Relaxed structures: Im-3m Nb(110) on Fm-3m Na2Se(111)

10 cells of Nb(110) on 4 of Na2Se(111), with [1-10] along [10-1]; the film is strained by +2.2% and +0.2% in the plane and −2.0% along its normal. The learned potential PET-MAD placed the film on the substrate, for up to three pairs of terminations. DFT then relaxed up to 6 Å on each side of the interface, with the rest of the substrate held and the rest of the film rigid, and the same atoms of each slab alone.

The interface (Na40Nb50Se20), relaxed in r2SCAN+rVV10:
110
Lattice="4.7628 0 0 0 16.4987 0 0 0 43.2" pbc="T T F"
Na 2.386 1.377 7.332
Na 0.004 5.501 7.332
Na 2.386 9.626 7.332
Na 0.004 13.751 7.332
Se 0.006 2.751 8.204
Se 2.388 6.876 8.204
Se 0.006 11 8.204
Se 2.388 15.125 8.204
Na 0.01 0.006 9.226
Na 2.391 4.131 9.226
Na 0.01 8.256 9.226
Na 2.391 12.38 9.226
Na 4.758 2.747 11.152
Na 2.376 6.872 11.152
Na 4.758 10.996 11.152
Na 2.376 15.121 11.152
Se 0 0 12.127
Se 2.381 4.125 12.127
Se 0 8.249 12.127
Se 2.381 12.374 12.127
Na 2.381 1.375 13.099
Na 0 5.5 13.099
Na 2.381 9.624 13.099
Na 0 13.749 13.099
Na 0 0 15.043
Na 2.381 4.125 15.043
Na 0 8.249 15.043
Na 2.381 12.374 15.043
Se 2.381 1.375 16.016
Se 0 5.5 16.016
Se 2.381 9.624 16.016
Se 0 13.749 16.016
Na 0 2.75 16.988
Na 2.381 6.875 16.988
Na 0 10.999 16.988
Na 2.381 15.124 16.988
Na 2.381 1.375 18.932
Na 0 5.5 18.932
Na 2.381 9.624 18.932
Na 0 13.749 18.932
Se 0 2.75 19.904
Se 2.381 6.875 19.904
Se 0 10.999 19.904
Se 2.381 15.124 19.904
Na 4.762 8.289 20.741
Na 4.762 0.085 20.845
Na 2.383 4.023 20.756
Na 2.381 12.331 20.906
Na 2.378 7.155 22.679
Na 2.377 14.985 22.719
Na 4.76 11.07 23.028
Se 4.76 8.296 23.53
Se 4.758 16.405 23.593
Se 2.377 12.348 24.26
Na 4.755 2.477 24.69
Na 2.379 9.478 24.864
Na 4.758 13.886 24.88
Na 2.376 0.328 25.041
Na 4.754 6.07 25.086
Se 2.372 4.128 25.674
Nb 2.368 12.349 27.407
Nb 2.368 2.374 27.712
Nb 4.75 4.09 27.671
Nb 2.368 5.854 27.722
Nb 4.749 10.729 27.725
Nb 4.748 0.722 27.802
Nb 4.747 7.49 27.867
Nb 2.365 9.075 27.919
Nb 4.747 13.976 27.909
Nb 2.365 15.597 27.9
Nb 4.749 2.456 29.934
Nb 2.368 4.103 29.926
Nb 4.748 5.739 29.946
Nb 2.367 10.738 29.947
Nb 2.366 0.789 30.013
Nb 2.366 7.404 30.034
Nb 4.747 9.079 30.027
Nb 4.748 12.325 29.956
Nb 2.366 13.952 29.98
Nb 4.747 15.648 30.047
Nb 4.748 0.796 32.257
Nb 2.366 2.446 32.257
Nb 4.748 4.096 32.257
Nb 2.366 5.746 32.257
Nb 4.748 7.396 32.257
Nb 2.366 9.046 32.257
Nb 4.748 10.696 32.257
Nb 2.366 12.346 32.257
Nb 4.748 13.995 32.257
Nb 2.366 15.645 32.257
Nb 2.366 0.794 34.565
Nb 4.747 2.444 34.565
Nb 2.366 4.093 34.565
Nb 4.747 5.743 34.565
Nb 2.366 7.393 34.565
Nb 4.747 9.043 34.565
Nb 2.366 10.693 34.565
Nb 4.747 12.343 34.565
Nb 2.366 13.993 34.565
Nb 4.747 15.643 34.565
Nb 4.749 0.789 36.752
Nb 2.368 2.438 36.752
Nb 4.749 4.088 36.752
Nb 2.368 5.738 36.752
Nb 4.749 7.388 36.752
Nb 2.368 9.038 36.752
Nb 4.749 10.688 36.752
Nb 2.368 12.338 36.752
Nb 4.749 13.988 36.752
Nb 2.368 15.637 36.752

The strained slab of Im-3m Nb(110) alone (Nb50), relaxed in r2SCAN+rVV10:
50
Lattice="4.7628 0 0 0 16.4987 0 0 0 22.4" pbc="T T F"
Nb 4.732 0.776 6.73
Nb 2.349 2.427 6.73
Nb 4.737 4.077 6.73
Nb 2.35 5.727 6.73
Nb 4.732 7.377 6.73
Nb 2.349 9.026 6.73
Nb 4.731 10.676 6.73
Nb 2.353 12.326 6.73
Nb 4.733 13.976 6.73
Nb 2.347 15.626 6.73
Nb 2.35 0.78 8.921
Nb 4.734 2.43 8.921
Nb 2.353 4.08 8.921
Nb 4.734 5.73 8.921
Nb 2.351 7.38 8.921
Nb 4.732 9.03 8.921
Nb 2.352 10.68 8.921
Nb 4.734 12.33 8.921
Nb 2.352 13.98 8.921
Nb 4.732 15.629 8.921
Nb 4.733 0.784 11.202
Nb 2.351 2.434 11.202
Nb 4.733 4.084 11.202
Nb 2.351 5.734 11.202
Nb 4.733 7.384 11.202
Nb 2.351 9.034 11.202
Nb 4.733 10.684 11.202
Nb 2.351 12.334 11.202
Nb 4.733 13.983 11.202
Nb 2.351 15.633 11.202
Nb 2.351 0.782 13.509
Nb 4.732 2.432 13.509
Nb 2.351 4.082 13.509
Nb 4.732 5.731 13.509
Nb 2.351 7.381 13.509
Nb 4.732 9.031 13.509
Nb 2.351 10.681 13.509
Nb 4.732 12.331 13.509
Nb 2.351 13.981 13.509
Nb 4.732 15.631 13.509
Nb 4.734 0.777 15.697
Nb 2.352 2.426 15.697
Nb 4.734 4.076 15.697
Nb 2.352 5.726 15.697
Nb 4.734 7.376 15.697
Nb 2.352 9.026 15.697
Nb 4.734 10.676 15.697
Nb 2.352 12.326 15.697
Nb 4.734 13.976 15.697
Nb 2.352 15.625 15.697
